Relaxed point defects in ZnInGeAs3 (Cm)

Each is one defect in a periodic cell, named by the atoms that it adds and removes. Nearby atoms may have rearranged, and its site needn't be the most stable one. Unless it was free, the lattice is the bulk crystal's, which may come from another functional.

Te in place of one As atom (As23Ge8In8TeZn8, charge -1), loosely relaxed in r2SCAN+rVV10:
48
Lattice="2.4732 8.1638 -5.2507 2.4732 -8.1638 -5.2507 -11.0573 0 -5.2352" pbc="T T T"
As -3.098 -2.037 -12.62
As -3.095 2.02 -12.62
Ge -5.509 -2.03 -12.426
Ge -5.505 2.033 -12.419
As -6.207 -4.086 -11.157
As -6.204 4.091 -11.155
As -6.21 -0.001 -11.133
Ge 1.966 0.001 -11.1
Zn -8.578 -4.114 -10.475
Zn -1.814 -2.052 -10.517
Zn -1.805 2.041 -10.518
Zn -8.579 4.116 -10.476
As -9.086 -6.139 -9.29
As -2.317 -4.08 -9.333
As -9.071 -2.056 -9.317
As -2.276 -0.003 -9.31
As -9.054 2.054 -9.316
As -2.319 4.066 -9.336
As -9.085 6.152 -9.303
In -4.885 -4.115 -8.862
In -4.851 -0.002 -8.873
In -4.883 4.099 -8.858
In 1.841 -2.106 -8.825
In 1.838 2.098 -8.829
As -5.562 -2.052 -7.422
As 1.202 -0.003 -7.365
As -5.559 2.04 -7.414
As 1.186 -4.116 -7.322
As 1.179 4.103 -7.32
Ge -1.239 -4.068 -7.175
Ge -7.965 -2.046 -7.186
Ge -7.963 2.046 -7.181
Ge -1.246 4.065 -7.174
Ge -1.198 -0.004 -7.149
As -1.918 -6.026 -5.905
As -1.919 -2.043 -5.916
As -8.623 0.001 -5.901
As -1.911 2.037 -5.917
As -1.927 6.023 -5.887
Zn -4.318 -2.075 -5.338
Zn -10.987 0.011 -5.312
Zn 2.453 -0.004 -5.269
Zn -4.309 2.06 -5.328
Te -4.626 -0.01 -3.826
In -0.595 -2.084 -3.618
In -7.369 -0.009 -3.617
In -0.58 2.082 -3.628
As -1.151 0.005 -2.207

Te in place of one As atom (As23Ge8In8TeZn8, atomic moments summing to 0.6 μB), loosely relaxed in r2SCAN+rVV10:
48
Lattice="2.4732 8.1638 -5.2507 2.4732 -8.1638 -5.2507 -11.0573 0 -5.2352" pbc="T T T"
In -2.603 0.001 -14.054
As -3.087 -2.063 -12.57
As -3.09 2.065 -12.572
Ge -5.501 -2.046 -12.386
Ge -5.503 2.046 -12.387
Ge 1.345 0.002 -12.15
As -6.209 -4.098 -11.138
As -6.194 0.004 -11.116
As -6.195 4.104 -11.135
Zn -8.582 -4.112 -10.475
Zn -1.765 -2.05 -10.489
Zn -1.772 2.055 -10.493
Zn -8.567 4.106 -10.474
As -9.054 -6.145 -9.279
As -2.302 -4.05 -9.271
As -9.043 -2.049 -9.312
As -2.259 0.004 -9.321
As -9.038 2.046 -9.315
As -2.294 4.059 -9.273
As -9.055 6.134 -9.278
In -4.879 -4.109 -8.862
In -4.833 0.006 -8.851
In -4.871 4.109 -8.855
In 1.896 -2.076 -8.834
In 1.896 2.075 -8.837
As -5.544 -2.051 -7.411
As 1.237 -0.002 -7.39
As -5.543 2.054 -7.399
As 1.226 -4.091 -7.342
As 1.237 4.091 -7.341
Ge -7.951 -2.045 -7.173
Ge -1.17 0.005 -7.178
Ge -7.953 2.047 -7.172
Ge -1.182 -4.007 -7.135
Ge -1.17 4.013 -7.137
As -1.887 -5.964 -5.86
As -1.855 -1.98 -5.882
As -8.672 0.002 -5.916
As -1.846 1.998 -5.882
As -1.881 5.968 -5.857
Zn -4.227 -2.202 -5.374
Zn -4.216 2.211 -5.365
Zn 2.478 -0.004 -5.275
Zn -11.042 -0.008 -5.249
Te -4.769 0.001 -4.054
In -0.557 -2.042 -3.576
In -0.553 2.046 -3.573
As -1.204 0.001 -2.123

Te in place of one As atom (As47Ge16In16TeZn16, charge +1), relaxed in r2SCAN+rVV10:
96
Lattice="4.9464 8.1638 -10.5014 -4.9464 8.1638 10.5014 11.0573 8.1638 5.2352" pbc="T T T"
As 7.954 10.242 -7.352
Ge 5.541 10.214 -7.156
As 4.858 8.164 -5.885
As 4.848 12.253 -5.894
As 11.629 14.286 -5.9
Zn 2.469 4.082 -5.244
Zn 9.234 10.199 -5.25
Zn 2.47 12.243 -5.244
As 2 6.127 -4.052
As 2 10.199 -4.052
As 8.765 12.25 -4.066
In 6.182 8.165 -3.595
In 6.187 12.224 -3.619
In 12.95 14.292 -3.608
As 5.489 14.282 -2.173
As 5.504 6.125 -2.12
As 5.505 10.207 -2.12
As 12.273 12.261 -2.118
As 12.268 16.33 -2.129
Ge 3.1 6.128 -1.914
Ge 3.101 10.2 -1.914
Ge 9.872 12.233 -1.93
Ge 3.088 14.268 -1.923
Ge 9.864 16.329 -1.935
As 9.19 14.279 -0.654
As 2.349 16.327 -0.694
As 9.188 18.38 -0.654
As 2.385 4.088 -0.645
As 2.405 8.165 -0.636
As 9.158 10.205 -0.65
As 2.386 12.24 -0.645
Zn 6.811 14.118 -0.15
Zn 0.004 4.082 -0.003
Zn 6.775 6.14 -0.022
Zn 0.032 8.169 0.01
Zn 6.775 10.191 -0.02
Zn 0.005 12.246 -0.004
Zn 13.531 16.327 -0.022
As -0.476 2.041 1.192
As -0.47 6.125 1.191
As 6.285 8.165 1.189
As -0.472 10.207 1.193
As 6.276 12.216 1.202
As -0.478 14.284 1.195
Te 6.253 16.329 1.195
In 3.698 4.097 1.644
In 10.475 10.198 1.642
In 3.699 12.231 1.643
In 3.714 8.164 1.661
In 10.487 14.267 1.655
In 3.44 16.328 1.678
In 10.487 18.392 1.654
As 3.024 6.125 3.136
As 9.781 8.165 3.118
As 3.025 10.205 3.135
As 9.798 12.236 3.127
As 9.843 16.33 3.126
As 9.799 20.423 3.126
As 3.008 14.25 3.15
Ge 0.619 6.124 3.334
Ge 7.381 8.165 3.325
Ge 0.619 10.204 3.335
Ge 7.398 12.241 3.331
Ge 0.595 14.276 3.346
Ge 7.399 20.416 3.33
Ge 7.478 16.329 3.517
As -0.09 8.165 4.601
As 6.683 10.207 4.601
As -0.099 12.239 4.609
As 6.683 14.262 4.645
As 6.683 18.396 4.646
Zn 4.3 6.121 5.232
Zn -2.47 8.163 5.246
Zn 11.029 8.161 5.223
Zn 4.3 10.205 5.231
Zn 4.288 14.292 5.252
As -2.956 6.123 6.443
As 3.82 8.163 6.43
As -2.956 10.202 6.443
As 3.819 12.24 6.434
As 3.812 16.328 6.444
In 1.247 8.165 6.876
In 8.006 10.203 6.893
In 1.24 12.27 6.883
In 8.024 14.277 6.933
In 8.023 18.381 6.934
As 0.542 10.213 8.329
As 7.328 12.235 8.383
As 7.32 16.33 8.378
Ge -1.859 10.222 8.578
Ge 4.925 12.26 8.57
Ge 4.916 16.329 8.581
As 4.212 14.289 9.851
Zn 1.863 10.38 10.353
As 1.328 12.281 11.705
In 5.529 14.297 12.143

Te in place of one As atom (As23Ge8In8TeZn8, charge +1), relaxed in HSE06:
48
Lattice="2.4732 8.1638 -5.2507 2.4732 -8.1638 -5.2507 -11.0573 0 -5.2352" pbc="T T T"
Zn -6.101 0.001 -15.72
In -2.641 -0.005 -14.047
As -3.096 -2.081 -12.587
As -3.093 2.07 -12.589
Ge -5.5 -2.054 -12.38
Ge -5.497 2.047 -12.377
As -6.19 -4.093 -11.12
As -6.177 -0.002 -11.121
As -6.187 4.09 -11.122
Zn -8.576 -4.089 -10.469
Zn -1.803 -2.023 -10.482
Zn -8.567 -0.001 -10.489
Zn -1.804 2.026 -10.484
Zn -8.572 4.088 -10.467
As -9.054 -6.125 -9.259
As -2.299 -4.055 -9.258
As -9.052 -2.041 -9.278
As -2.296 0.001 -9.27
As -9.052 2.037 -9.278
As -2.301 4.056 -9.258
As -9.054 6.125 -9.262
In -4.875 -4.093 -8.85
In 1.916 -2.05 -8.798
In -4.866 -0.005 -8.84
In 1.915 2.039 -8.798
In -4.877 4.083 -8.849
As 1.228 -4.097 -7.358
As -5.568 -2.051 -7.402
As 1.215 -0.006 -7.362
As -5.569 2.038 -7.401
As 1.231 4.084 -7.355
Ge -7.963 -2.055 -7.151
Ge -1.182 -0.001 -7.154
Ge -7.964 2.051 -7.15
Ge -1.165 -4.087 -7.147
Ge -1.162 4.083 -7.15
As -1.842 -2.046 -5.875
As -8.668 -0.001 -5.912
As -1.841 2.047 -5.875
As -1.872 -6.101 -5.838
As -1.872 6.096 -5.835
Zn -4.231 -2.206 -5.372
Zn -4.228 2.21 -5.375
Te -4.79 0.003 -4.021
In -0.555 -2.062 -3.575
In -0.554 2.048 -3.575
As -1.215 -0.007 -2.12
Ge -3.572 -0.004 -1.724

Te in place of one As atom (As23Ge8In8TeZn8, atomic moments summing to 0.6 μB), relaxed in HSE06:
48
Lattice="2.4732 8.1638 -5.2507 2.4732 -8.1638 -5.2507 -11.0573 0 -5.2352" pbc="T T T"
In -2.591 -0.001 -14.066
As -3.094 -2.064 -12.596
As -3.093 2.062 -12.597
Ge -5.497 -2.039 -12.39
Ge -5.496 2.043 -12.392
Ge 1.338 0.001 -12.136
As -6.184 -4.092 -11.14
As -6.176 0.005 -11.109
As -6.181 4.098 -11.138
Zn -8.574 -4.1 -10.476
Zn -1.773 -2.055 -10.493
Zn -1.776 2.061 -10.495
Zn -8.568 4.098 -10.474
As -9.058 -6.135 -9.269
As -2.309 -4.055 -9.254
As -9.059 -2.043 -9.292
As -2.26 0.004 -9.311
As -9.053 2.04 -9.295
As -2.306 4.061 -9.254
As -9.057 6.133 -9.268
In -4.88 -4.101 -8.859
In -4.875 4.102 -8.854
In 1.896 -2.079 -8.844
In -4.825 0.004 -8.846
In 1.894 2.076 -8.848
As 1.224 -4.084 -7.354
As -5.548 -2.047 -7.414
As 1.228 -0.003 -7.417
As -5.548 2.048 -7.408
As 1.233 4.08 -7.356
Ge -7.948 -2.047 -7.171
Ge -1.168 0.003 -7.18
Ge -7.95 2.049 -7.172
Ge -1.175 -3.999 -7.135
Ge -1.166 4.004 -7.137
As -1.877 -5.953 -5.872
As -1.842 -1.978 -5.884
As -8.659 0.002 -5.921
As -1.832 1.991 -5.885
As -1.874 5.956 -5.867
Zn -4.227 -2.191 -5.359
Zn -4.217 2.201 -5.357
Zn -11.045 -0.002 -5.253
Zn 2.474 -0.003 -5.282
Te -4.768 0.004 -4.003
In -0.57 -2.043 -3.569
In -0.564 2.047 -3.567
As -1.224 0.002 -2.134

Te in place of one As atom (As23Ge8In8TeZn8, charge -1), relaxed in HSE06:
48
Lattice="2.4732 8.1638 -5.2507 2.4732 -8.1638 -5.2507 -11.0573 0 -5.2352" pbc="T T T"
As -3.103 -2.033 -12.633
As -3.099 2.016 -12.632
Ge -5.507 -2.031 -12.43
Ge -5.502 2.031 -12.423
As -6.189 -4.085 -11.159
As -6.186 4.089 -11.157
As -6.194 -0.001 -11.133
Ge 1.95 0.002 -11.118
Zn -8.578 -4.115 -10.478
Zn -1.808 -2.055 -10.514
Zn -1.8 2.043 -10.513
Zn -8.579 4.119 -10.479
As -9.096 -6.148 -9.282
As -2.323 -4.089 -9.319
As -9.082 -2.058 -9.304
As -2.28 -0.004 -9.295
As -9.067 2.057 -9.303
As -2.322 4.075 -9.32
As -9.096 6.159 -9.294
In -4.886 -4.115 -8.861
In -4.853 -0.002 -8.864
In -4.883 4.101 -8.857
In 1.837 -2.102 -8.839
In 1.835 2.094 -8.84
As -5.565 -2.054 -7.427
As 1.198 -0.004 -7.388
As -5.562 2.043 -7.418
As 1.176 -4.11 -7.336
As 1.171 4.097 -7.335
Ge -1.239 -4.057 -7.174
Ge -7.961 -2.049 -7.19
Ge -7.959 2.049 -7.185
Ge -1.244 4.055 -7.17
Ge -1.194 -0.002 -7.147
As -1.905 -6.021 -5.919
As -1.906 -2.033 -5.916
As -8.607 0.001 -5.911
As -1.9 2.028 -5.914
As -1.914 6.02 -5.904
Zn -4.312 -2.056 -5.321
Zn -10.99 0.01 -5.32
Zn 2.451 -0.002 -5.27
Zn -4.306 2.039 -5.31
Te -4.617 -0.013 -3.764
In -0.603 -2.083 -3.615
In -7.362 -0.009 -3.62
In -0.59 2.081 -3.624
As -1.177 0.005 -2.219

Ga in place of one Zn atom (As24GaGe8In8Zn7, charge +1), relaxed in r2SCAN+rVV10:
48
Lattice="2.4732 8.1638 -5.2507 2.4732 -8.1638 -5.2507 -11.0573 0 -5.2352" pbc="T T T"
As -3.067 -2.058 -12.613
As -3.069 2.047 -12.616
Ge -5.47 -2.021 -12.396
Ge -5.471 2.02 -12.396
As -6.193 -4.061 -11.134
As -6.192 0 -11.123
As -6.192 4.062 -11.131
Zn -1.814 -2.038 -10.501
Zn -8.575 0.001 -10.501
Zn -1.816 2.041 -10.504
Zn -8.566 4.066 -10.519
As -9.073 -6.105 -9.292
As -2.297 -4.074 -9.299
As -9.06 -2.039 -9.295
As -2.294 0.001 -9.305
As -9.06 2.039 -9.294
As -2.297 4.074 -9.297
As -9.07 6.106 -9.293
In -4.871 -4.066 -8.834
In 1.861 -2.035 -8.843
In -4.866 -0.004 -8.826
In 1.859 2.023 -8.842
In -4.871 4.058 -8.832
As 1.21 -4.083 -7.365
As 1.205 -0.007 -7.355
As 1.212 4.071 -7.365
As -5.56 -2.037 -7.344
As -5.561 2.027 -7.344
Ge -1.205 -4.077 -7.159
Ge -7.97 -2.069 -7.157
Ge -1.21 -0.002 -7.158
Ge -7.971 2.065 -7.155
Ge -1.203 4.072 -7.158
As -1.907 -6.118 -5.887
As -1.913 -2.039 -5.884
As -8.638 -0.002 -5.864
As -1.91 2.037 -5.883
As -1.906 6.116 -5.888
Zn 2.49 -4.065 -5.284
Ga -11.043 0 -5.25
Zn -4.29 -2.052 -5.243
Zn -4.288 2.054 -5.245
As -4.739 0.001 -4.049
In -0.574 -2.075 -3.605
In -0.573 2.063 -3.604
In -7.312 -0.005 -3.548
As -1.252 -0.006 -2.135
Ge -3.681 -0.002 -1.885

Ga in place of one Zn atom (As24GaGe8In8Zn7, atomic moments summing to 0.6 μB), loosely relaxed in r2SCAN+rVV10:
48
Lattice="2.4732 8.1638 -5.2507 2.4732 -8.1638 -5.2507 -11.0573 0 -5.2352" pbc="T T T"
As -3.062 -2.052 -12.62
As -3.066 2.05 -12.623
Ge -5.475 -1.989 -12.391
Ge -5.476 2.004 -12.396
As -6.205 -4.006 -11.148
As -6.204 0.016 -11.118
As -6.186 4.038 -11.146
Zn -8.567 -4.073 -10.515
Zn -1.819 -2.053 -10.497
Zn -8.577 0.007 -10.476
Zn -1.829 2.033 -10.499
Zn -8.55 4.074 -10.52
As -9.083 -6.111 -9.299
As -2.298 -4.091 -9.303
As -9.046 -2.049 -9.294
As -2.3 -0.011 -9.307
As -9.044 2.059 -9.287
As -2.293 4.074 -9.296
As -9.073 6.11 -9.299
In -4.882 -4.061 -8.853
In 1.859 -2.031 -8.842
In -4.88 -0.002 -8.827
In 1.85 2.031 -8.847
In -4.877 4.06 -8.845
As 1.207 -4.083 -7.367
As -5.557 2.036 -7.352
As 1.217 4.082 -7.368
As -5.557 -2.045 -7.349
As 1.206 0 -7.348
Ge -1.21 -4.072 -7.158
Ge -1.212 0.006 -7.161
Ge -1.199 4.083 -7.155
Ge -7.977 -2.091 -7.133
Ge -7.976 2.106 -7.124
As -1.925 -6.104 -5.892
As -1.913 -2.022 -5.885
As -8.638 0.01 -5.893
As -1.906 2.05 -5.883
As -1.915 6.129 -5.891
Zn -4.283 2.039 -5.251
Zn -4.29 -2.053 -5.244
Ga -11.018 0.001 -5.234
As -4.747 -0.003 -4.048
In -0.559 -2.064 -3.611
In -7.333 0.001 -3.57
In -0.558 2.064 -3.603
As -1.24 -0.004 -2.127
Ge -3.676 0.009 -1.884

Ga in place of one Zn atom (As24GaGe8In8Zn7, charge +1), loosely relaxed in HSE06:
48
Lattice="2.4732 8.1638 -5.2507 2.4732 -8.1638 -5.2507 -11.0573 0 -5.2352" pbc="T T T"
As -3.07 -2.06 -12.627
As -3.071 2.05 -12.63
Ge -5.463 -2.014 -12.399
Ge -5.464 2.012 -12.399
As -6.174 -4.057 -11.139
As -6.182 0 -11.116
As -6.172 4.058 -11.136
Zn -1.817 -2.04 -10.495
Zn -8.579 0.001 -10.493
Zn -1.818 2.041 -10.498
As -9.076 -6.116 -9.282
As -2.305 -4.078 -9.284
As -9.065 -2.053 -9.288
As -2.304 0 -9.286
As -9.065 2.053 -9.288
As -2.305 4.077 -9.284
As -9.075 6.115 -9.282
In -4.874 -4.061 -8.833
In 1.857 -2.029 -8.845
In -4.87 -0.005 -8.823
In 1.856 2.02 -8.844
In -4.873 4.054 -8.83
As 1.203 -4.081 -7.388
As -5.575 -2.034 -7.357
As 1.2 -0.006 -7.366
As -5.574 2.022 -7.357
As 1.203 4.069 -7.388
Ge -1.201 -4.071 -7.16
Ge -7.976 -2.067 -7.159
Ge -1.205 -0.003 -7.158
Ge -7.975 2.065 -7.16
Ge -1.201 4.068 -7.16
As -1.896 -6.111 -5.888
As -1.896 -2.036 -5.877
As -8.624 0.001 -5.853
As -1.894 2.034 -5.878
As -1.896 6.11 -5.888
Zn 2.493 -4.076 -5.293
Ga -11.043 -0.001 -5.257
Zn 2.494 4.077 -5.293
Zn -4.292 -2.048 -5.244
Zn -4.289 2.049 -5.245
As -4.742 0.001 -4.03
In -0.572 -2.072 -3.601
In -0.572 2.062 -3.6
In -7.308 -0.005 -3.541
As -1.266 -0.007 -2.145
Ge -3.684 -0.002 -1.877

Ga in place of one Zn atom (As24GaGe8In8Zn7, atomic moments summing to 0.6 μB), relaxed in HSE06:
48
Lattice="2.4732 8.1638 -5.2507 2.4732 -8.1638 -5.2507 -11.0573 0 -5.2352" pbc="T T T"
As -3.06 -2.044 -12.642
As -3.061 2.042 -12.644
Ge -5.457 -1.96 -12.403
Ge -5.459 1.967 -12.407
As -6.179 -3.946 -11.161
As -6.163 3.954 -11.152
As -6.184 0.006 -11.117
Zn -8.555 -4.065 -10.524
Zn -1.828 -2.041 -10.497
Zn -8.576 0.008 -10.451
Zn -1.833 2.04 -10.497
Zn -8.542 4.074 -10.521
As -9.073 -6.122 -9.297
As -2.318 -4.083 -9.285
As -9.054 -2.062 -9.271
As -2.327 -0.001 -9.282
As -9.05 2.075 -9.262
As -2.309 4.083 -9.279
As -9.069 6.131 -9.292
In -4.9 -4.048 -8.853
In 1.867 -2.022 -8.837
In -4.904 -0.002 -8.798
In 1.864 2.031 -8.841
In -4.889 4.048 -8.844
As 1.2 -4.081 -7.389
As -5.585 -2.054 -7.353
As 1.208 0.005 -7.351
As -5.582 2.047 -7.354
As 1.211 4.088 -7.385
Ge -1.204 -4.075 -7.164
Ge -1.202 0.004 -7.165
Ge -1.196 4.079 -7.159
Ge -8.001 -2.144 -7.102
Ge -7.997 2.144 -7.094
As -1.902 -6.115 -5.887
As -1.897 -2.031 -5.886
As -8.616 -0.001 -5.921
As -1.891 2.039 -5.881
As -1.897 6.123 -5.885
Zn -4.294 -2.046 -5.252
Ga -10.999 0.003 -5.259
Zn -4.29 2.047 -5.253
As -4.756 0.001 -4.035
In -0.556 -2.057 -3.611
In -7.346 -0.001 -3.599
In -0.553 2.063 -3.605
As -1.258 0.001 -2.142
Ge -3.68 0.003 -1.89

Ru in place of one In atom (As24Ge8In7RuZn8, charge -1, atomic moments summing to 1.5 μB), relaxed in r2SCAN+rVV10:
48
Lattice="2.4732 8.1638 -5.2507 2.4732 -8.1638 -5.2507 -11.0573 0 -5.2352" pbc="T T T"
As -3.044 -1.821 -12.71
As -2.983 1.816 -12.66
Ge -5.467 -2.055 -12.394
Ge -5.429 1.989 -12.389
As -6.182 -4.115 -11.122
As -6.206 -0.023 -11.126
As -6.179 4.057 -11.147
Zn -1.822 -1.995 -10.554
Zn -8.573 -4.111 -10.484
Zn -1.808 2.06 -10.503
Zn -8.559 4.051 -10.471
As -9.037 -6.152 -9.275
As -2.29 -4.062 -9.344
As -9.067 -2.059 -9.306
As -2.303 0.016 -9.29
As -9.064 2.015 -9.263
As -2.308 4.107 -9.307
As -9.058 6.105 -9.288
In 1.895 -2.043 -8.854
In -4.86 -4.188 -8.827
In -4.887 -0.015 -8.825
In 1.916 2.05 -8.844
In -4.896 4.174 -8.835
As 1.203 -4.073 -7.361
As -5.567 -2.107 -7.386
As 1.208 0.001 -7.378
As -5.56 2.078 -7.388
As 1.21 4.071 -7.347
Ge -1.218 -4.055 -7.171
Ge -1.207 0.006 -7.15
Ge -1.214 4.096 -7.156
Ge -7.986 -2.047 -7.141
Ge -7.969 1.978 -7.097
As -1.891 -6.099 -5.885
As -1.93 -2.018 -5.866
As -1.915 2.042 -5.872
As -1.899 6.158 -5.897
As -8.553 -0.064 -5.681
Zn -4.348 -1.99 -5.262
Zn 2.462 -0.01 -5.26
Zn -4.315 2.026 -5.28
Zn -10.992 -0.022 -5.229
As -4.981 0.032 -4.04
In -0.576 -2.043 -3.579
Ru -7.34 0.007 -3.599
In -0.584 2.038 -3.581
As -1.234 -0.001 -2.098
Ge -3.675 0.035 -1.964

Ru in place of one In atom (As24Ge8In7RuZn8, charge +1), loosely relaxed in r2SCAN+rVV10:
48
Lattice="2.4732 8.1638 -5.2507 2.4732 -8.1638 -5.2507 -11.0573 0 -5.2352" pbc="T T T"
As -3.006 -1.888 -12.737
As -3.002 1.852 -12.749
Ge -5.476 -1.986 -12.436
Ge -5.47 1.981 -12.44
As -6.168 -4.033 -11.143
As -6.218 0.002 -11.137
As -6.175 4.024 -11.148
Zn -8.562 -4.041 -10.467
Zn -1.791 -2.007 -10.541
Zn -1.776 2.004 -10.538
Zn -8.566 4.036 -10.47
As -9.052 -6.109 -9.317
As -2.282 -4.07 -9.342
As -2.309 -0.005 -9.3
As -2.282 4.068 -9.338
As -9.052 6.111 -9.323
As -9.062 -2.011 -9.241
As -9.063 2.021 -9.228
In -4.843 -4.107 -8.864
In -4.849 4.094 -8.867
In 1.9 -2.051 -8.849
In -4.885 -0.008 -8.843
In 1.907 2.042 -8.84
As -5.554 -2.08 -7.375
As 1.21 -0.006 -7.375
As -5.545 2.061 -7.366
As 1.208 -4.058 -7.336
As 1.21 4.057 -7.338
Ge -1.213 -4.047 -7.168
Ge -1.205 0 -7.158
Ge -1.213 4.051 -7.168
Ge -7.954 -2.062 -7.096
Ge -7.942 2.058 -7.087
As -1.882 -6.105 -5.895
As -1.936 -2.012 -5.865
As -1.925 2.015 -5.862
As -1.893 6.109 -5.893
As -8.538 -0.002 -5.656
Zn 2.466 -8.161 -5.25
Zn -4.343 -2.02 -5.263
Zn -4.33 2.015 -5.256
Zn 2.441 0.009 -5.249
As -5.014 -0.003 -3.997
In -0.585 -2.068 -3.587
Ru -7.36 -0.018 -3.58
In -0.59 2.063 -3.573
As -1.259 -0.009 -2.142
Ge -3.685 -0.001 -1.9

Ru in place of one In atom (As24Ge8In7RuZn8, charge +3), relaxed in r2SCAN+rVV10:
48
Lattice="2.4732 8.1638 -5.2507 2.4732 -8.1638 -5.2507 -11.0573 0 -5.2352" pbc="T T T"
As -3.012 -1.839 -12.719
As -3.02 1.809 -12.726
Ge -5.488 -1.974 -12.442
Ge -5.5 2.004 -12.433
As -6.186 -4.007 -11.144
As -6.213 0.016 -11.143
As -6.197 4.022 -11.138
Zn -8.58 -4.011 -10.468
Zn -1.796 -2.012 -10.521
Zn 4.869 0.035 -10.504
Zn -1.769 1.99 -10.539
As -9.058 -6.089 -9.321
As -2.285 -4.083 -9.334
As -2.336 -0.009 -9.289
As -2.3 4.036 -9.337
As -9.039 6.114 -9.343
As -9.061 -2.007 -9.218
As -9.066 2.034 -9.218
In -4.836 -4.106 -8.861
In 1.906 -2.051 -8.884
In 1.9 2.026 -8.856
In -4.852 4.091 -8.853
In -4.91 0.011 -8.811
As -5.584 -2.093 -7.369
As 1.229 -0.031 -7.368
As 1.213 -4.059 -7.338
As -5.574 2.07 -7.327
As 1.205 4.028 -7.34
Ge -1.215 -4.054 -7.162
Ge -1.189 -0.013 -7.158
Ge -1.213 4.039 -7.17
Ge -7.976 -2.074 -7.066
Ge -7.968 2.088 -7.077
As -1.891 -6.12 -5.905
As -1.916 -2.023 -5.863
As -1.912 2 -5.865
As -1.909 6.09 -5.905
As -8.534 -0.001 -5.631
Zn -4.313 -2.055 -5.271
Zn 2.41 0.008 -5.227
Zn -4.304 2.008 -5.241
Zn 2.473 4.029 -5.249
As -5.016 -0.027 -4.025
In -0.593 -2.085 -3.572
Ru -7.36 -0.009 -3.584
In -0.594 2.054 -3.573
As -1.287 -0.019 -2.147
Ge -3.7 -0.016 -1.895

Ru in place of one In atom (As24Ge8In7RuZn8, charge -3, atomic moments summing to 1.5 μB), relaxed in r2SCAN+rVV10:
48
Lattice="2.4732 8.1638 -5.2507 2.4732 -8.1638 -5.2507 -11.0573 0 -5.2352" pbc="T T T"
As -2.973 1.788 -12.753
As -3.019 -1.853 -12.721
Ge -5.431 -2.089 -12.365
Ge -5.394 2.05 -12.374
As -6.208 -4.142 -11.117
As -6.17 -0.012 -11.149
As -6.204 4.109 -11.129
Zn -1.839 -2.014 -10.572
Zn -1.841 2.044 -10.575
Zn -8.582 -4.12 -10.477
Zn -8.549 0 -10.493
Zn -8.58 4.115 -10.481
As -2.315 -4.053 -9.334
As -9.041 -2.051 -9.296
As -2.317 0.011 -9.303
As -9.041 2.047 -9.292
As -2.333 4.076 -9.33
As -9.064 6.141 -9.253
As -9.055 -6.148 -9.25
In 1.885 -2.045 -8.856
In -4.903 -4.182 -8.812
In -4.909 -0.015 -8.819
In 1.9 2.047 -8.839
In -4.927 4.151 -8.816
As 1.214 -4.097 -7.375
As -5.589 -2.089 -7.37
As 1.206 -0.003 -7.362
As -5.587 2.059 -7.369
As 1.212 4.098 -7.373
Ge -1.214 -4.082 -7.174
Ge -1.216 -0.001 -7.159
Ge -1.214 4.092 -7.18
Ge -8.014 -1.972 -7.078
Ge -8.015 1.944 -7.075
As -1.899 -6.132 -5.886
As -1.933 -2.038 -5.876
As -1.917 2.041 -5.884
As -1.905 6.151 -5.907
As -8.57 -0.02 -5.545
Zn -4.342 -2.005 -5.252
Zn -4.313 2.042 -5.269
Zn -10.983 -0.002 -5.22
As -4.907 0.029 -4.078
In -0.555 -2.017 -3.604
Ru -7.25 -0.048 -3.593
In -0.557 2.019 -3.604
As -1.213 0.001 -2.087
Ge -3.666 0.019 -1.995

Ru in place of one In atom (As24Ge8In7RuZn8, charge -2, atomic moments summing to 2.2 μB), relaxed in r2SCAN+rVV10:
48
Lattice="2.4732 8.1638 -5.2507 2.4732 -8.1638 -5.2507 -11.0573 0 -5.2352" pbc="T T T"
As -2.998 -1.9 -12.687
As -2.991 1.865 -12.698
Ge -5.422 -2.053 -12.389
Ge -5.413 2.039 -12.39
As -6.179 -4.101 -11.133
As -6.184 -0.006 -11.145
As -6.184 4.092 -11.138
Zn -8.563 -4.103 -10.494
Zn -1.828 -2.034 -10.529
Zn -8.571 -0.008 -10.503
Zn -1.821 2.048 -10.533
Zn -8.563 4.089 -10.497
As -9.048 -6.136 -9.269
As -2.303 -4.079 -9.317
As -9.054 -2.052 -9.302
As -2.306 0.004 -9.296
As -9.05 2.04 -9.298
As -2.312 4.089 -9.32
As -9.048 6.123 -9.273
In 1.902 -2.049 -8.856
In -4.885 -4.153 -8.818
In -4.895 -0.011 -8.828
In 1.905 2.046 -8.844
In -4.896 4.133 -8.823
As 1.213 -4.086 -7.371
As -5.572 -2.077 -7.374
As 1.208 -0.007 -7.375
As -5.566 2.055 -7.37
As 1.202 4.083 -7.366
Ge -1.212 -4.084 -7.161
Ge -1.211 -0.001 -7.154
Ge -1.222 4.086 -7.164
Ge -7.993 -1.996 -7.117
Ge -7.987 1.989 -7.113
As -1.894 -6.135 -5.886
As -1.933 -2.031 -5.874
As -1.933 2.032 -5.874
As -1.903 6.142 -5.891
As -8.557 -0.002 -5.65
Zn -4.342 -1.988 -5.247
Zn -10.984 -0.005 -5.224
Zn -4.336 1.998 -5.241
As -5.005 0.002 -4.031
In -0.569 -2.03 -3.597
Ru -7.372 -0.018 -3.58
In -0.568 2.027 -3.599
As -1.222 -0.002 -2.096
Ge -3.673 0.004 -1.985
